Relaxed structures: amorphous Ta52Si28Hf20 oxide

A learned potential made each cell by melting and quenching, and DFT then relaxed it at 0 K.

A cell of the glass, with its volume free (Hf6O70Si9Ta16), relaxed in r2SCAN+rVV10:
101
Lattice="11.157 0 0 0 11.157 0 0 0 11.157" pbc="T T T"
O 8.054 8.163 0.312
O 0.011 9.27 0.28
O 6.982 3.236 0.48
Ta 5.389 4.46 0.548
O 4.391 6.098 0.645
O 5.315 9.027 0.568
O 2.551 7.989 0.671
O 2.397 10.752 0.659
Hf 8.802 6.106 0.896
Ta 9.421 9.344 0.908
O 2.093 4.22 1.445
O 9.099 1.672 1.494
O 10.147 7.478 1.644
O 6.944 5.872 1.722
Ta 0.982 8.065 1.682
O 9.486 4.672 2.087
Si 5.206 9.148 2.151
O 3.537 1.469 2.282
O 4.863 3.794 2.272
O 0.618 0.75 2.431
O 6.658 9.893 2.519
O 9.339 10.095 2.626
Ta 2.402 11.113 2.612
O 1.264 6.532 2.717
O 3.942 9.923 2.735
O 5.332 7.699 2.867
O 1.28 9.365 2.889
Hf 9.958 0.887 3.095
Si 6.535 6.661 3.093
Si 4.152 2.659 3.18
Ta 1.977 4.788 3.153
Si 9.835 4.209 3.601
O 7.798 7.611 3.646
O 0.291 4.216 3.835
O 3.54 5.65 3.914
O 9.386 2.71 4.093
O 2.939 3.225 4.138
O 5.316 2.136 4.166
O 6.151 5.633 4.278
Ta 7.452 9.852 4.252
O 8.26 0.397 4.423
O 2.281 0.313 4.514
O 9.159 5.324 4.587
O 5.854 10.714 4.871
Si 4.692 5.741 5.03
O 10.825 0.875 5.081
Ta 9.209 7.161 5.097
O 9.098 9.158 5.188
O 11.118 7.188 5.297
O 4.558 7.274 5.544
Si 1.205 0.67 5.647
Ta 5.885 1.242 5.718
O 6.761 8.789 6.025
Ta 9.198 1.677 6.091
O 7.402 2.325 6.074
O 1.954 5.1 6.06
O 4.752 4.66 6.298
O 1.585 1.947 6.517
O 1.065 10.449 6.547
Hf 2.977 3.369 6.622
O 4.369 1.789 6.73
Si 5.47 7.973 6.667
Ta 0.82 6.359 6.756
O 8.672 7.176 6.796
O 8.956 0.107 7.077
O 9.903 2.87 7.278
Hf 8.475 9.264 7.331
O 4.436 8.967 7.41
O 6.228 0.305 7.478
O 6 6.744 7.588
O 10.667 5.512 7.694
O 1.566 7.776 7.718
O 7.956 4.663 7.932
Ta 0.784 9.563 8.128
Ta 6.187 4.902 8.151
O 10.229 8.866 8.205
O 5.779 2.987 8.545
O 2.801 3.818 8.463
Ta 5.252 1.207 8.782
Ta 9.77 4.183 8.887
Si 4 9.121 8.949
O 7.32 9.061 8.864
O 3.397 1.144 9.206
O 2.498 9.729 9.15
O 0.413 11.068 9.262
O 4.965 10.29 9.516
O 0.232 3.955 9.675
O 4.097 7.695 9.68
O 8.985 2.545 9.765
O 6.108 5.24 9.957
Ta 1.96 0.463 10.253
O 6.472 0.841 10.327
O 9.151 5.358 10.304
O 2.208 5.928 10.311
Hf 2.152 3.926 10.38
Hf 6.699 9.791 10.537
O 4.156 3.46 10.833
O 1.458 2.061 10.918
Si 3.336 6.912 10.887
Ta 8.04 1.803 11.129
O 8.477 10.772 11.133

A cell of the glass, with its volume free (Hf6O68Si8Ta16), relaxed in r2SCAN+rVV10:
98
Lattice="11.2457 0 0 0 11.2457 0 0 0 11.2457" pbc="T T T"
O 10.221 8.201 0.135
O 10.309 3.659 0.209
O 7.841 10.199 0.292
O 10.632 10.876 0.278
O 8.362 1.89 0.371
O 1.901 4.584 0.359
O 6.052 8.297 0.428
O 1.392 9.149 0.521
Si 4.576 8.912 0.743
Si 11.066 9.349 0.826
O 8.857 5.703 1.088
O 4.627 10.397 1.311
Si 4.711 0.762 1.397
Si 9.938 4.543 1.546
O 3.854 7.982 1.879
O 6.15 1.059 2.098
O 6.692 3.768 2.152
Ta 1.79 4.705 2.185
O 11.211 5.294 2.165
O 3.446 1.208 2.327
O 3.698 4.976 2.341
O 10.724 9.375 2.401
Ta 7.619 2.168 2.509
O 9.264 1.015 2.632
O 1.5 2.949 2.633
O 0.836 0.434 2.656
O 9.125 3.758 2.703
Hf 7.614 5.411 2.913
Si 2.017 1.437 3.035
O 5.848 6.352 3.054
Ta 4.056 6.64 3.142
O 8.46 7.204 3.436
Ta 10.353 10.962 3.36
O 1.942 6.231 3.595
O 8.787 10.045 4.2
O 7.393 1.99 4.364
O 2.162 1.594 4.649
O 1.178 8.638 4.734
Ta 8.066 8.401 4.767
O 7.476 4.95 4.874
O 3.752 7.235 4.966
O 11.147 11.135 5.046
O 6.251 8.126 5.151
O 2.337 4.143 5.514
Ta 1.744 6.955 5.455
Si 1.653 2.661 5.743
O 5.884 11.209 5.883
O 0.04 2.745 5.989
Ta 6.993 1.387 6.203
O 9.061 7.814 6.192
Ta 0.761 9.866 6.206
O 4.861 5.12 6.414
O 0.398 6.018 6.377
O 8.86 0.946 6.521
O 5.887 2.934 6.45
Ta 6.951 4.567 6.584
Hf 5.147 7.236 6.559
O 2.149 10.909 6.818
O 1.283 8.193 7.114
O 2.435 2.4 7.175
O 8.4 3.457 7.181
O 2.843 6.355 7.156
O 10.421 9.782 7.191
Ta 3.276 4.382 7.27
O 7.319 9.444 7.316
Ta 10.077 2.123 7.371
O 6.798 6.282 7.377
O 4.491 8.744 7.548
Hf 5.513 10.406 7.793
Ta 8.965 8.841 7.943
O 0.175 0.954 7.961
O 6.531 1.043 8.143
Ta 0.804 6.595 8.297
O 4.016 0.557 8.532
Ta 2.07 0.741 8.532
O 1.694 4.756 8.5
O 10.185 7.363 8.525
O 4.223 3.64 8.706
O 10.424 3.394 8.869
O 9.046 1.5 9.221
O 9.164 10.246 9.274
Hf 5.234 2.059 9.391
O 1.818 10.385 9.523
O 1.703 7.69 9.551
O 8.515 5.056 9.721
O 6.088 10.02 9.67
O 1.763 2.091 9.831
O 6.828 3.135 9.827
O 7.945 8.05 9.768
O 11.228 5.775 9.965
Ta 8.664 3.23 10.082
Hf 0.784 3.842 10.097
Si 2.147 9.021 10.332
Hf 9.433 6.667 10.41
O 3.711 8.845 10.64
Si 6.994 9.114 10.614
Ta 9.035 0.163 10.715
O 4.701 1.477 11.201

A cell of the glass, with its volume free (Hf6O70Si9Ta16), relaxed in r2SCAN+rVV10:
101
Lattice="11.1514 0 0 0 11.1514 0 0 0 11.1514" pbc="T T T"
O 1.566 2.374 0.185
O 8.687 11.089 0.168
O 10.821 6.836 0.354
Hf 4.552 7.301 0.525
O 4.656 2.971 0.731
O 10.338 1.893 0.857
O 8.521 4.593 0.946
O 3.17 5.868 0.931
O 6.454 6.23 0.852
Si 9.772 7.88 1.025
Ta 1.378 5.986 1.219
O 0.172 4.44 1.319
O 1.422 10.901 1.259
O 10.486 9.26 1.357
O 1.629 7.898 1.742
O 6.957 9.738 1.74
Ta 0.949 1.487 1.768
Ta 9.771 3.637 2.105
Si 4.068 2.754 2.227
Ta 7.53 5.543 2.41
O 9.162 7.267 2.43
O 2.677 1.922 2.459
O 8.337 2.286 2.465
O 4.521 7.806 2.499
Ta 0.946 9.449 2.491
O 3.828 4.178 2.929
O 5.204 1.882 2.993
O 6.543 4.133 3.058
O 1.591 5.622 3.083
O 11.007 0.095 3.164
O 11.103 2.554 3.23
Si 7.209 10.006 3.289
O 9.123 4.8 3.409
O 6.731 6.875 3.441
Ta 6.907 2.272 3.681
O 8.691 9.525 3.708
Si 2.864 5.032 3.896
Si 9.515 8.151 3.86
O 11.085 8.507 3.856
O 2.234 10.174 3.872
O 7.101 0.342 3.954
Ta 5.11 7.515 4.252
O 6.111 9.291 4.279
O 3.762 6.19 4.559
Ta 10.65 1.076 4.716
O 2.296 3.991 5.01
O 9.04 2.081 5.12
O 9.043 7.314 5.109
O 4.491 0.243 5.261
O 1.32 1.394 5.294
Ta 2.701 11.121 5.415
O 6.688 2.663 5.562
O 6.182 6.656 5.801
O 4.394 8.635 5.844
O 10.27 10.947 5.986
Hf 6.071 10.41 6.173
Si 7.969 2.079 6.401
Ta 1.848 3.223 6.642
Ta 7.764 7.093 6.558
O 7.635 9.106 6.582
O 2.293 9.812 6.687
O 7.619 0.526 6.785
O 0.026 3.383 6.81
O 8.687 5.494 6.92
O 2.987 1.558 7.032
Si 3.234 8.472 6.987
O 2.459 7.075 7.06
O 2.661 4.527 7.65
Hf 9.121 10.22 7.634
O 8.494 2.859 7.677
O 5.255 10.543 7.924
Hf 9.807 4.362 8.05
O 10.015 8.513 8.075
O 0.191 5.737 8.211
O 7.138 7.148 8.412
O 3.78 8.6 8.491
Si 3.162 1.633 8.669
Ta 2.443 6.154 8.81
O 9.886 0.511 8.91
O 1.783 2.524 8.869
O 4.534 2.376 9.022
O 7.854 9.92 9.156
Hf 10.655 7.172 9.342
O 3.009 0.229 9.445
O 9.083 5.759 9.591
Ta 4.334 10.041 9.614
O 10.582 3.175 9.748
O 4.002 6.304 9.747
O 1.435 7.485 9.722
O 6.422 4.811 9.762
Si 1.027 3.307 10.141
Ta 7.33 6.422 10.097
O 7.616 2.221 10.308
Hf 5.821 3.043 10.318
O 1.575 4.838 10.279
Ta 9.308 1.441 10.407
O 6.146 8.165 10.517
O 5.77 10.92 10.608
Ta 7.277 9.807 10.908
O 8.633 8 11.016
O 3.758 9.025 11.101

A cell of the glass, with its volume free (Hf6O70Si9Ta16), relaxed in r2SCAN+rVV10:
101
Lattice="11.0283 0 0 0 11.0283 0 0 0 11.0283" pbc="T T T"
O 7.651 2.408 0.069
O 10.652 5.324 0.109
Ta 6.015 8.899 0.086
Ta 9.382 9.331 0.286
O 2.319 0.665 0.493
O 5.343 7.034 0.64
O 10.765 10.639 0.603
O 10.279 7.7 0.757
O 7.651 7.814 0.86
O 3.239 5.706 1.123
O 5.626 4.458 1.212
Ta 6.95 6.081 1.334
O 3.33 3.165 1.55
O 5.403 9.729 1.621
O 8.303 4.637 1.742
O 8.542 10.12 1.8
Ta 1.018 0.052 1.908
Ta 7.764 2.823 1.914
Si 4.064 4.553 1.911
Ta 10.558 6.069 2.001
O 0.839 1.835 2.482
O 8.943 1.674 2.647
O 10.929 4.334 2.585
O 2.23 9.785 2.596
O 6.227 2.418 2.877
O 0.804 7.034 2.85
O 6.441 6.269 3.094
O 9.092 6.665 3.056
O 10.795 10.415 3.225
Hf 4.227 9.719 3.295
Si 0.628 3.134 3.434
O 4.169 5.016 3.482
O 3.378 7.655 3.537
Ta 8.864 10.671 3.594
O 4.484 0.598 3.719
O 2.003 3.725 3.938
O 7.095 0.238 4.006
Si 5.871 1.308 4.052
Ta 4.983 6.865 4.216
O 5.579 8.648 4.314
O 8.665 8.944 4.312
Hf 1.516 8.227 4.402
Si 8.973 7.39 4.524
O 10.574 2.813 4.611
O 3.006 9.684 5.083
O 10.427 7.17 5.231
O 9.577 0.291 5.347
Hf 2.875 4.792 5.335
O 1.394 1.192 5.409
O 5.914 2.099 5.439
O 7.759 6.744 5.386
O 1.802 6.639 5.608
O 4.51 6.115 5.799
O 7.239 4.177 5.88
O 0.736 9.381 5.933
Ta 10.568 1.618 6.088
O 1.067 4.377 6.373
Ta 2.217 10.826 6.364
Si 7.862 5.528 6.458
O 3.519 3.467 6.551
Ta 0.18 5.94 6.727
O 9.434 5.313 6.761
O 3.727 0.867 6.882
O 9.036 2.409 6.901
Ta 7.064 2.538 6.906
O 7.025 0.647 7.205
O 5.762 9.341 7.33
O 0.353 0.36 7.503
O 8.661 9.354 7.522
Si 3.845 2.322 7.599
Hf 10.613 9.496 7.652
O 7.049 5.864 7.8
O 0.32 7.55 7.847
O 2.688 9.731 7.993
O 5.39 2.75 8.068
Ta 7.197 10.233 8.348
O 3.824 7.15 8.491
Ta 4.312 8.935 8.511
O 7.581 3.19 8.8
O 0.229 5.168 8.774
O 2.942 2.22 8.929
O 8.571 0.705 9.243
Si 7.416 6.557 9.211
O 8.952 6.936 9.353
O 6.379 7.789 9.366
O 10.503 9.132 9.643
O 5.571 10.245 9.627
Si 8.58 2.222 9.688
O 4.306 4.913 9.801
Hf 10.928 7.041 9.815
O 9.988 2.985 9.904
Hf 5.83 3.698 9.988
Si 0.093 4.14 10.063
O 7.79 9.671 10.296
O 7.099 5.421 10.38
O 1.818 6.999 10.381
Ta 3.628 6.608 10.473
O 4.063 8.611 10.487
O 1.417 3.463 10.624
O 4.857 2.181 10.727
Ta 2.954 2.286 10.891

A cell of the glass, with its volume free (Hf7O70Si8Ta16), relaxed in r2SCAN+rVV10:
101
Lattice="11.2855 0 0 0 11.2855 0 0 0 11.2855" pbc="T T T"
O 5.588 1.505 0.289
O 0.824 11.278 0.362
O 9.965 1.461 0.611
O 8.044 8.664 0.557
O 3.525 3.093 0.792
O 9.06 6.177 0.981
Ta 1.666 6.487 1.163
Hf 2.053 10.16 1.328
O 1.491 8.315 1.65
O 6.356 10.767 1.555
Si 6.315 1.13 1.683
O 3.715 11.251 1.673
O 7.758 1.803 1.796
Si 9.209 1.088 1.973
O 2.856 5.325 1.953
Si 3.013 3.719 2.168
Ta 7.693 9.348 2.214
O 8.99 10.801 2.198
O 0.136 6.304 2.498
O 6.343 7.901 2.557
Ta 9.623 6.303 2.703
O 1.645 3.067 2.772
O 6.129 4.996 2.875
O 9.203 8.19 2.866
O 5.521 1.589 3.061
O 9.936 1.704 3.297
O 1.992 10.577 3.439
O 3.977 3.561 3.476
O 9.539 4.484 3.454
Hf 3.856 0.3 3.72
Ta 5.787 6.671 3.832
Ta 5.891 3.459 4.045
O 3.991 6.54 3.97
O 4.791 9.926 3.963
O 11.134 9.201 4.163
O 7.633 2.758 4.332
O 7.587 9.527 4.296
O 1.794 5.139 4.474
Ta 9.481 3.022 4.576
Si 1.307 9.637 4.591
Ta 1.749 3.24 4.746
O 8.78 6.695 4.727
O 2.249 8.328 4.743
O 2.689 1.566 4.838
Hf 9.415 8.863 5.013
O 6.627 5.26 5.189
O 11.284 2.976 5.366
Ta 2.526 6.602 5.392
O 5.867 7.772 5.475
Hf 5.991 10.038 5.528
O 5.271 3.027 5.718
O 7.109 0.367 5.815
O 4.532 0.31 5.87
Si 8.058 5.754 5.876
O 1.311 10.355 6.048
O 9.52 10.613 5.974
O 9.018 4.449 6.191
O 2.763 3.556 6.367
O 0.976 6.604 6.488
Si 8.474 0.335 6.644
O 9.123 1.896 6.58
Ta 3.922 1.996 6.714
O 3.864 6.705 6.721
O 10.072 8.095 6.791
O 7.631 6.648 7.146
Ta 5.671 7.077 7.396
O 6.366 9.201 7.427
O 2.355 1.18 7.579
Ta 1.714 10.757 7.844
Ta 9.473 3.277 7.971
Ta 0.003 7.375 7.97
O 5.68 5.267 8.065
O 8.078 11.165 8.165
O 11.09 4.237 8.317
O 3.26 9.874 8.339
O 4.71 2.284 8.37
O 1.029 8.81 8.604
O 7.953 4.011 8.718
Si 7.201 9.886 8.713
O 1.676 6.342 8.886
O 0.307 0.042 9.003
O 4.841 7.691 8.973
O 9.803 2.005 9.235
O 8.174 8.729 9.23
Si 6.605 4.776 9.304
O 10.216 6.769 9.4
Hf 2.976 8.102 9.446
O 3.007 3.988 9.596
Ta 1.249 4.609 9.603
O 6.132 10.375 9.816
O 7.116 6.071 10.101
O 3.565 0.913 10.215
Ta 4.267 2.683 10.315
O 5.834 3.785 10.297
O 0.886 2.743 10.358
Ta 11.199 1.211 10.475
Hf 8.575 7.256 10.489
O 3.221 9.501 11.019
O 2.828 6.961 11.082
Hf 4.739 10.886 11.089
O 0.679 5.335 11.24

A cell of the glass, with its volume free (Hf6O70Si9Ta16), relaxed in r2SCAN+rVV10:
101
Lattice="11.1653 0 0 0 11.1653 0 0 0 11.1653" pbc="T T T"
O 4.641 7.597 0.007
O 11.034 8.089 0.087
O 9.572 1.652 0.669
O 8.96 4.3 0.713
O 1.271 2.426 0.835
O 6.881 8.576 0.785
O 0.803 10.943 0.831
O 3.698 4.12 0.939
O 3.892 1.282 0.974
O 6.881 6.038 0.962
Ta 4.511 5.862 1.07
Ta 5.834 0.773 1.425
O 2.693 6.3 1.403
Ta 2.672 10.829 1.372
Si 8.323 5.518 1.555
O 9.357 6.737 1.643
Si 10.381 7.988 1.57
O 2.51 9.019 1.587
O 9.602 9.361 1.933
O 6.382 2.362 1.999
O 4.626 10.332 1.988
Ta 5.889 8.849 2.259
O 4.622 7.46 2.535
O 6.955 10.714 2.539
O 0.465 7.658 2.579
O 5.118 4.972 2.716
Ta 2.314 7.489 2.836
O 2.376 0.408 3.107
O 8.047 4.917 3.05
Hf 8.597 9.824 3.545
O 7.087 8.396 3.725
Ta 6.404 4.605 3.925
O 2.192 6.187 4.25
O 2.954 8.698 4.259
O 9.955 8.608 4.403
O 9.078 0.351 4.538
O 10.54 2.739 4.516
Si 2.055 0.674 4.67
O 0.478 0.289 4.87
Si 10.34 1.224 5.044
O 5.792 3.16 4.988
O 6.215 6.048 5.045
O 2.164 2.229 5.136
O 11.103 5.261 5.568
O 3.042 10.963 5.604
O 8.146 3.781 5.743
Hf 6.854 7.755 5.863
O 5.323 9.066 5.9
O 8.088 9.463 5.947
Ta 3.504 9.115 6.013
Ta 10.095 3.824 6.083
Ta 1.798 6.146 6.106
O 0.776 7.91 6.078
Ta 10.147 8.356 6.212
Si 6.782 2.944 6.267
O 8.771 6.932 6.258
O 7.019 1.378 6.445
O 2.74 4.49 6.364
O 9.839 1.59 6.596
Si 2.219 2.985 6.564
O 3.227 7.292 6.641
Hf 8.376 0.067 6.877
O 0.667 3.238 7.219
O 10.262 10.127 7.164
O 3.172 2.116 7.54
O 1.408 0.192 7.639
O 6.21 3.647 7.587
O 6.791 7.119 7.794
O 9.673 4.667 7.85
O 1.065 5.916 8.009
O 3.318 9.677 7.965
O 10.252 7.508 8.09
Ta 8.564 6.435 8.308
Si 0.179 10.597 8.329
O 5.026 0.314 8.642
Ta 3.097 0.518 8.569
O 7.622 10.777 8.61
Ta 0.309 4.397 8.995
O 0.764 9.259 8.99
O 10.628 0.34 9.444
Si 6.224 10.678 9.398
Hf 6.126 3.784 9.522
O 7.529 5.344 9.494
O 5.736 9.096 9.495
Ta 0.459 7.456 9.589
O 1.915 3.979 9.84
O 2.292 7.286 9.849
O 8.435 7.654 9.753
Hf 3.663 8.709 9.782
O 1.971 1.328 9.905
O 4.477 2.669 9.901
O 10.392 3.039 10.011
O 10.734 5.747 10.07
O 7.646 2.713 10.217
O 5.18 5.399 10.396
Hf 6.588 7.19 10.357
O 3.204 10.439 10.532
O 6.379 0.215 10.877
Si 9.026 2.966 10.994
Ta 0.114 1.233 11.062
Ta 2.968 2.831 11.052
